Relaxed structures from a DFT study of interstitial F in amorphous In-Zn oxide (In:Zn = 1:1)

They can include metastable forms and reference structures, such as a clean host or a free molecule. Learned potentials proposed many of the starting structures, and made any amorphous part.

A periodic cell (FIn36O90Zn36, charge -1), relaxed in r2SCAN:
163
Lattice="12.7925 0 0 0 12.7925 0 0 0 12.7925" pbc="T T T"
Zn 9.091 9.723 0.118
O 2.927 4.003 0.324
O 8.369 5.99 0.429
In 12.568 0.96 0.647
Zn 4.79 3.393 0.6
O 1.794 1.509 0.741
O 11.238 6.312 0.655
In 6.425 6.884 0.703
In 12.712 7.889 0.686
O 11.87 3.101 0.832
O 7.331 8.93 0.848
O 3.817 12.364 0.801
In 5.803 12.731 0.781
O 8.618 2.714 0.874
F 3.985 7.114 0.925
O 10.576 0.703 1.234
O 1.253 6.402 1.195
O 7.749 0.069 1.307
Zn 12.556 4.917 1.315
O 1.725 10.366 1.374
In 3.471 9.29 1.787
O 9.505 10.19 1.926
Zn 9.588 6.142 1.978
Zn 2.241 3.305 2.107
Zn 7.398 1.902 2.218
In 10.316 2.712 2.235
In 2.529 0.089 2.314
O 5.812 3.072 2.319
O 12.261 8.792 2.44
O 0.459 12.622 2.427
In 9.532 12.189 2.506
O 6.129 6.731 2.755
O 0.785 4.387 2.872
In 7.62 9.45 2.865
O 5.334 9.764 2.915
Zn 2.052 6.169 3.013
O 9.01 7.663 3.01
In 0.384 10.55 3.005
O 10.071 4.634 3.058
Zn 10.512 8.907 3.054
O 5.723 0.171 3.199
O 2.865 1.886 3.328
O 8.854 1.342 3.408
O 3.478 4.727 3.365
O 3.022 7.956 3.41
In 5.57 4.933 3.507
O 11.267 11.674 3.799
O 2.922 11.496 3.877
In 4.834 1.919 3.979
O 11.564 2.142 3.968
Zn 12.453 0.45 4.112
O 8.332 11.25 4.051
Zn 4.83 11.276 4.142
In 5.054 8.067 4.236
Zn 0.03 3.609 4.444
Zn 7.159 12.67 4.567
O 7.117 8.632 4.84
Zn 10.027 4.931 4.944
O 0.849 9.728 4.907
Zn 9.841 1.758 4.982
O 5.723 3.524 5.044
Zn 8.883 7.682 4.976
O 10.342 9.113 5.016
O 1.569 6.246 5.145
O 4.906 6.248 5.281
In 3.098 4.784 5.445
In 10.068 11.165 5.439
In 2.178 8.159 5.63
O 0.874 0.131 5.67
O 4.148 0.985 5.708
Zn 2.313 1.518 5.746
O 1.572 3.321 5.7
O 3.896 9.409 5.714
O 9.123 3.345 5.824
O 5.942 11.409 5.776
O 11.766 4.414 5.922
In 2.243 11.227 5.861
Zn 12.067 9.112 5.967
O 7.277 1.032 6.13
O 9.461 6.338 6.088
O 10.335 0.452 6.329
Zn 0.201 5.823 6.524
In 7.104 3.133 6.592
In 7.058 9.817 6.551
O 12.306 7.544 7.033
O 11.634 10.857 6.958
O 8.633 11.049 7.01
Zn 12.219 0.166 7.081
In 5.4 0.183 7.176
In 5.423 6.196 7.291
In 10.601 3.274 7.367
O 3.802 4.666 7.4
O 3.167 7.382 7.52
O 1.743 9.848 7.45
In 8.588 0.316 7.647
Zn 0.932 3.173 7.614
O 7.113 4.958 7.593
O 6.017 8.401 7.665
O 3.686 11.703 7.659
O 2.334 1.791 7.84
In 10.449 6.969 7.824
In 3.844 9.395 7.905
O 12.15 2.072 8.118
O 5.763 2.236 8.078
O 9.431 8.715 8.216
O 0.941 5.049 8.286
Zn 10.183 10.521 8.335
Zn 0.245 10.458 8.434
O 8.896 2.428 8.455
In 3.879 2.92 8.595
O 10.408 4.951 8.565
O 0.52 12.415 8.72
O 6.794 12.647 8.85
In 2.568 0.029 9.064
In 2.811 5.972 9.055
In 8.362 4.714 9.28
O 9.672 12.307 9.338
O 5.09 6.289 9.372
Zn 12.337 5.311 9.65
In 6.351 7.967 9.747
O 11.63 10.234 9.733
O 4.437 9.371 9.878
O 4.187 1.117 9.975
Zn 9.511 1.536 10.045
O 11.334 6.911 10.021
In 12.641 1.051 10.087
O 8.22 6.705 10.089
Zn 9.09 8.599 10.072
In 6.202 1.647 10.213
O 3.463 4.177 10.215
O 6.84 3.717 10.487
O 7.486 9.629 10.452
In 7.801 11.698 10.516
O 1.668 1.779 10.675
Zn 11.931 8.591 10.662
Zn 5.247 4.973 10.797
O 2.558 6.762 11.004
O 2.565 11.81 11
O 7.97 1.04 11.14
Zn 4.237 10.905 11.126
Zn 11.02 11.48 11.114
O 11.021 1.686 11.154
O 0.112 4.359 11.194
O 9.576 4.37 11.223
Zn 1.88 3.614 11.366
Zn 3.794 8.124 11.403
In 9.896 6.432 11.696
O 5.753 7.677 11.715
Zn 11.269 3.524 11.794
O 10.082 8.543 11.762
O 6.012 11.557 11.783
O 0.448 9.091 11.935
O 12.632 12.297 11.87
In 3.172 0.925 11.987
O 9.341 11.48 12.012
Zn 6.167 9.612 12.28
Zn 1.254 10.85 12.25
O 5.207 1.727 12.424
In 7.792 4.078 12.408
O 4.107 9.604 12.644
Zn 9.053 0.725 12.742
O 5.822 4.918 12.699
Zn 2.643 5.899 12.729

A periodic cell (FIn36O90Zn36, charge -1), relaxed in HSE06:
163
Lattice="12.7925 0 0 0 12.7925 0 0 0 12.7925" pbc="T T T"
Zn 9.077 9.73 0.115
O 2.927 3.998 0.316
O 8.376 5.985 0.428
Zn 4.8 3.399 0.591
In 12.561 0.94 0.67
O 1.778 1.485 0.743
O 11.24 6.31 0.66
In 6.445 6.875 0.691
In 12.703 7.875 0.704
O 11.857 3.082 0.835
O 3.824 12.377 0.819
In 5.798 12.744 0.75
O 8.612 2.716 0.867
F 3.962 7.113 0.912
O 7.317 8.925 0.855
O 10.569 0.692 1.236
O 1.241 6.399 1.204
O 7.722 0.078 1.317
Zn 12.542 4.902 1.329
O 1.757 10.364 1.401
In 3.488 9.274 1.776
O 9.475 10.216 1.922
Zn 9.588 6.141 1.987
Zn 2.229 3.285 2.091
Zn 7.393 1.914 2.22
In 10.308 2.704 2.232
In 2.534 0.089 2.325
O 5.804 3.085 2.317
O 12.249 8.828 2.417
O 0.472 12.603 2.441
In 9.524 12.201 2.519
O 6.115 6.712 2.734
O 0.789 4.373 2.873
In 7.62 9.457 2.859
O 5.326 9.759 2.914
Zn 2.058 6.153 3.012
O 9.019 7.683 2.997
Zn 10.505 8.955 3.048
In 0.406 10.542 3.008
O 10.072 4.622 3.057
O 5.721 0.194 3.223
O 2.893 1.885 3.301
O 8.864 1.354 3.399
O 3.487 4.73 3.402
O 3.044 7.955 3.406
In 5.57 4.93 3.514
O 11.254 11.67 3.8
O 2.923 11.541 3.923
In 4.837 1.937 3.986
O 11.566 2.135 3.96
Zn 12.448 0.435 4.118
Zn 4.828 11.283 4.13
O 8.331 11.256 4.052
In 5.07 8.058 4.222
Zn 0.029 3.6 4.452
Zn 7.15 12.668 4.575
O 7.117 8.647 4.825
O 0.866 9.716 4.902
Zn 9.849 1.752 4.983
O 5.796 3.52 5.016
Zn 10.028 4.915 4.953
Zn 8.896 7.701 4.959
O 10.353 9.127 5.011
O 1.575 6.261 5.146
O 4.927 6.26 5.286
In 10.065 11.162 5.441
In 3.086 4.801 5.456
In 2.209 8.162 5.596
O 0.874 0.133 5.686
O 4.167 1.072 5.745
O 1.581 3.329 5.706
O 3.906 9.399 5.72
Zn 2.312 1.52 5.785
O 9.139 3.331 5.841
O 5.926 11.419 5.78
O 11.771 4.41 5.94
In 2.228 11.228 5.876
Zn 12.075 9.114 5.971
O 7.282 1.028 6.142
O 9.455 6.347 6.066
O 10.327 0.431 6.324
Zn 0.203 5.836 6.528
In 7.029 9.826 6.532
In 7.122 3.123 6.593
O 12.276 7.538 7.034
O 11.633 10.855 6.962
O 8.62 11.025 6.994
Zn 12.212 0.175 7.091
In 5.397 0.191 7.173
In 5.455 6.188 7.28
In 10.592 3.286 7.39
O 3.823 4.672 7.382
O 3.143 7.391 7.514
O 1.743 9.871 7.456
In 8.581 0.294 7.637
Zn 0.922 3.19 7.613
O 7.12 4.941 7.595
O 6.03 8.4 7.658
O 3.674 11.728 7.652
In 10.431 6.96 7.806
O 2.328 1.813 7.867
In 3.822 9.385 7.897
O 12.143 2.085 8.12
O 5.773 2.243 8.082
O 9.456 8.699 8.244
O 0.957 5.067 8.291
Zn 10.185 10.508 8.334
O 8.906 2.399 8.445
Zn 0.242 10.488 8.444
In 3.894 2.924 8.572
O 10.365 4.967 8.556
O 0.529 12.44 8.736
O 6.784 12.642 8.838
In 2.835 5.974 9.038
In 2.579 0.046 9.072
In 8.354 4.728 9.287
O 5.102 6.294 9.348
O 9.637 12.282 9.325
Zn 12.385 5.353 9.677
In 6.337 7.976 9.739
O 11.634 10.243 9.748
O 4.429 9.365 9.856
O 4.195 1.124 9.969
Zn 9.498 1.499 10.036
In 12.659 1.071 10.091
O 8.197 6.699 10.101
O 11.334 6.903 10.051
Zn 9.069 8.571 10.085
In 6.204 1.646 10.191
O 3.48 4.177 10.183
O 7.473 9.625 10.446
O 6.86 3.708 10.486
In 7.784 11.689 10.504
O 1.682 1.765 10.687
Zn 11.91 8.602 10.679
Zn 5.265 4.97 10.776
O 2.57 6.743 10.986
O 2.571 11.817 11.002
O 7.95 1.023 11.131
O 11.024 1.674 11.121
Zn 4.232 10.892 11.118
Zn 11.017 11.49 11.125
O 0.12 4.333 11.185
O 9.582 4.38 11.23
Zn 1.901 3.607 11.345
Zn 3.802 8.111 11.389
In 9.905 6.426 11.704
O 5.757 7.665 11.709
Zn 11.272 3.504 11.787
O 10.066 8.53 11.774
O 6.007 11.547 11.781
O 12.629 12.3 11.891
In 3.167 0.912 11.997
O 0.432 9.08 11.966
O 9.322 11.481 11.997
Zn 6.16 9.6 12.278
Zn 1.246 10.843 12.267
O 5.185 1.72 12.418
In 7.807 4.081 12.402
O 4.104 9.591 12.636
Zn 9.026 0.709 12.749
O 5.844 4.915 12.681
Zn 2.624 5.899 12.729
